Relaxed structures: IrPd3As8

Films of IrPd3As8 with (0001) faces were cut to different thicknesses. Each has the bulk's composition, and bare surfaces. Indices refer to the conventional cell of the ordered crystal (R-3). On the cubic axes of the simpler crystal in which Pd and Ir aren't told apart, (0001) is of the type {111}. The in-plane lattice was held at the bulk's, and all atoms relaxed.

IrPd3As8 (R-3), relaxed in PBEsol:
{"group": "R-3", "cell": {"a": 8.416, "c": 10.407}, "sites": [["As", "6c", 0, 0, 0.3828], ["As", "18f", 0.0102, 0.2503, 0.8728], ["Ir", "3a", 0, 0, 0], ["Pd", "9e", 0, 0.5, 0]]}

The (0001) surface of IrPd3As8 (R-3), 3.5 Å film, relaxed in r2SCAN:
12
Lattice="8.4723 0 0 -4.2362 7.3373 0 0 0 15.6476" pbc="T T F"
As 0 4.892 7.02
As 2.167 1.251 7.052
As 6.306 1.251 7.052
As 4.236 4.835 7.052
Pd 0 2.446 7.824
Ir 4.236 2.446 7.824
Pd -2.118 6.114 7.824
Pd 2.118 6.114 7.824
As 0 0 8.628
As 4.236 0.056 8.596
As 2.167 3.64 8.596
As 6.306 3.64 8.596

The (0001) surface of IrPd3As8 (R-3), 3.5 Å film, relaxed in PBEsol:
12
Lattice="8.4164 0 0 -4.2082 7.2888 0 0 0 15.6476" pbc="T T F"
As 0 4.859 7.033
As 2.145 1.238 7.059
As 6.271 1.238 7.059
As 4.208 4.812 7.059
Pd 0 2.43 7.824
Ir 4.208 2.43 7.824
Pd -2.104 6.074 7.824
Pd 2.104 6.074 7.824
As 0 0 8.615
As 4.208 0.047 8.589
As 2.145 3.621 8.589
As 6.271 3.621 8.589

The (0001) surface of IrPd3As8 (R-3), 6.9 Å film, relaxed in r2SCAN:
24
Lattice="8.4723 0 0 -4.2362 7.3373 0 0 0 19.1163" pbc="T T F"
As 0 4.892 6.517
As 4.039 0.184 6.737
As 6.293 3.406 6.737
As 2.376 3.748 6.737
Pd 0.11 2.565 7.796
Pd -2.07 5.959 7.796
Pd 1.96 6.15 7.796
Ir 4.236 2.446 7.871
As 0 0 8.324
As 5.215 0.626 9.172
As 2.171 2.508 9.172
As 5.323 4.203 9.172
As -1.087 3.134 9.944
As 2.065 4.829 9.944
As -0.979 6.711 9.944
As 0 0 10.792
Ir 0 4.892 11.246
Pd 2.277 1.187 11.32
Pd 6.306 1.378 11.32
Pd 4.126 4.772 11.32
As 1.86 3.59 12.379
As -2.057 3.932 12.379
As 0.197 7.153 12.379
As 4.236 2.446 12.599

The (0001) surface of IrPd3As8 (R-3), 6.9 Å film, relaxed in PBEsol:
24
Lattice="8.4164 0 0 -4.2082 7.2888 0 0 0 19.1163" pbc="T T F"
As 0 4.859 6.548
As 4.002 0.186 6.774
As 6.254 3.373 6.774
As 2.368 3.73 6.774
Pd 0.128 2.543 7.787
Pd -2.07 5.907 7.787
Pd 1.942 6.128 7.787
Ir 4.208 2.43 7.875
As 0 0 8.317
As 5.206 0.633 9.206
As 2.153 2.464 9.206
As 5.265 4.193 9.206
As -1.057 3.096 9.91
As 2.055 4.825 9.91
As -0.998 6.656 9.91
As 0 0 10.8
Ir 0 4.859 11.241
Pd 2.266 1.161 11.329
Pd 6.278 1.382 11.329
Pd 4.081 4.746 11.329
As 1.84 3.559 12.342
As -2.046 3.916 12.342
As 0.206 7.103 12.342
As 4.208 2.43 12.568

The (0001) surface of IrPd3As8 (R-3), 10.4 Å film, relaxed in r2SCAN:
36
Lattice="8.4723 0 0 -4.2362 7.3373 0 0 0 22.585" pbc="T T F"
As 2.308 1.224 6.877
As 6.259 1.387 6.877
As 4.142 4.727 6.877
As 0 4.892 7.223
Pd 0.05 2.441 7.816
Ir 4.236 2.446 7.786
Pd -2.147 6.073 7.816
Pd 2.097 6.16 7.816
As 0 0 8.3
As 5.191 0.611 9.161
As 2.17 2.536 9.161
As 5.348 4.19 9.161
As -1.059 3.15 9.918
As 2.038 4.846 9.918
As -0.979 6.679 9.918
As 0 0 10.736
Pd 2.118 1.223 11.292
Pd 6.354 1.223 11.292
Ir 0 4.892 11.292
Pd 4.236 4.892 11.292
As 4.236 2.446 11.849
As 0.979 3.104 12.667
As -2.038 4.937 12.667
As 1.059 6.633 12.667
As -0.955 1.835 13.424
As 3.125 5.593 13.424
As -2.17 7.247 13.424
As 4.236 2.446 14.285
Ir 0 0 14.799
Pd 4.186 0.005 14.769
Pd 6.375 3.623 14.769
Pd 2.147 3.71 14.769
As 0 4.892 15.362
As 6.45 1.059 15.708
As 1.929 1.222 15.708
As 4.33 5.056 15.708

The (0001) surface of IrPd3As8 (R-3), 10.4 Å film, relaxed in PBEsol:
36
Lattice="8.4164 0 0 -4.2082 7.2888 0 0 0 22.585" pbc="T T F"
As 2.288 1.188 6.905
As 6.244 1.387 6.905
As 4.093 4.714 6.905
As 0 4.859 7.272
Pd 0.061 2.423 7.821
Ir 4.208 2.43 7.796
Pd -2.14 6.024 7.821
Pd 2.079 6.13 7.821
As 0 0 8.309
As 5.152 0.604 9.181
As 2.155 2.525 9.181
As 5.317 4.16 9.181
As -1.027 3.104 9.93
As 2.033 4.848 9.93
As -1.007 6.626 9.93
As 0 0 10.761
Pd 2.104 1.215 11.292
Pd 6.312 1.215 11.292
Ir 0 4.859 11.292
Pd 4.208 4.859 11.292
As 4.208 2.43 11.824
As 1.007 3.093 12.655
As -2.033 4.871 12.655
As 1.027 6.614 12.655
As -0.944 1.826 13.404
As 3.099 5.558 13.404
As -2.155 7.194 13.404
As 4.208 2.43 14.276
Ir 0 0 14.789
Pd 4.147 0.006 14.764
Pd 6.338 3.588 14.764
Pd 2.14 3.694 14.764
As 0 4.859 15.313
As 6.381 1.042 15.68
As 1.92 1.242 15.68
As 4.323 5.005 15.68
